Relaxed surfaces of Ti7Sn4 (P63/mmc)

Miller indices refer to the conventional cell with roughly a = 9.2 Å, c = 5.7 Å. A slab's termination, or an adsorbate's site, needn't be the most stable one. Unless it was free, the lattice is the bulk crystal's, which may come from another functional.

A (20-21) slab (32 Sn and 56 Ti atoms, net moment 11.4 μB), relaxed in r2SCAN with the first 34 atoms held:
88
Lattice="9.2035 0 0 4.6018 13.9587 0 0 0 27.9877" pbc="T T F"
Sn 2.028 4.511 12.067
Sn 7.175 4.511 12.067
Sn 4.602 11.401 12.195
Ti 4.602 2.484 12.469
Ti 9.204 2.484 12.469
Sn 4.602 7.716 12.487
Ti 6.903 9.463 12.469
Ti 11.504 9.463 12.469
Sn 9.204 11.21 12.451
Sn 9.204 7.525 12.742
Sn 2.028 0.456 12.87
Sn 7.175 0.456 12.87
Ti 9.204 13.799 13.723
Ti 2.41 6.73 13.885
Ti 6.794 6.73 13.885
Ti 4.602 4.833 14.102
Ti 9.204 4.833 14.102
Ti 6.903 11.812 14.102
Ti 11.504 11.812 14.102
Ti 2.41 2.936 14.319
Ti 6.794 2.936 14.319
Ti 4.602 9.825 14.482
Sn 7.175 9.209 15.335
Sn 11.232 9.209 15.335
Sn 9.204 2.14 15.463
Ti 2.301 0.202 15.736
Ti 6.903 0.202 15.736
Sn 4.602 1.95 15.718
Ti 4.602 7.182 15.736
Ti 9.204 7.182 15.736
Sn 4.602 12.414 15.754
Sn 9.204 12.223 16.01
Sn 2.028 5.154 16.138
Sn 7.175 5.154 16.138
Ti 7.005 11.314 7.428
Ti 4.72 9.287 7.639
Ti 9.037 9.258 7.666
Ti 6.867 2.295 7.814
Ti 11.102 11.068 7.792
Ti 6.965 7.562 7.859
Ti 11.389 7.867 7.929
Ti 4.868 0.317 8.213
Sn 12.126 13.632 8.488
Sn 6.745 13.85 8.723
Sn 4.563 6.595 8.778
Sn 9.233 6.461 9.023
Sn 4.559 2.934 9.236
Ti 2.355 4.79 9.24
Ti 6.867 4.75 9.212
Ti 4.816 11.717 9.184
Ti 8.973 11.737 9.254
Sn 9.25 2.924 9.412
Sn 6.748 9.706 9.667
Sn 12.232 9.679 9.862
Ti 9.463 9.145 10.351
Ti 6.861 1.885 10.454
Ti 2.347 2.064 10.599
Ti 9.249 0.154 10.76
Ti 6.906 7.1 10.766
Ti 11.515 7.105 10.797
Ti 4.527 0.185 10.921
Ti 11.371 12.217 10.893
Ti 6.984 12.234 11.088
Ti 4.584 5.13 11.164
Ti 4.594 4.534 17.015
Ti 6.786 11.464 17.166
Ti 11.607 11.471 17.164
Ti 4.584 9.505 17.344
Ti 6.928 2.495 17.421
Ti 2.292 2.506 17.451
Ti 9.193 9.48 17.516
Ti 11.592 7.603 17.64
Ti 9.221 0.54 17.71
Ti 6.844 7.634 17.668
Sn 9.266 6.675 18.749
Sn 7.121 13.885 18.721
Sn 11.33 13.909 18.733
Sn 9.201 3.268 18.838
Ti 9.281 11.894 18.844
Ti 2.401 4.808 18.94
Ti 4.573 11.891 18.914
Ti 6.824 4.865 18.958
Sn 4.577 6.606 19.002
Sn 4.638 2.834 19.232
Sn 11.299 9.913 19.471
Sn 7.12 10.096 19.544
Ti 4.616 9.127 20.019
Ti 6.988 7.392 20.276
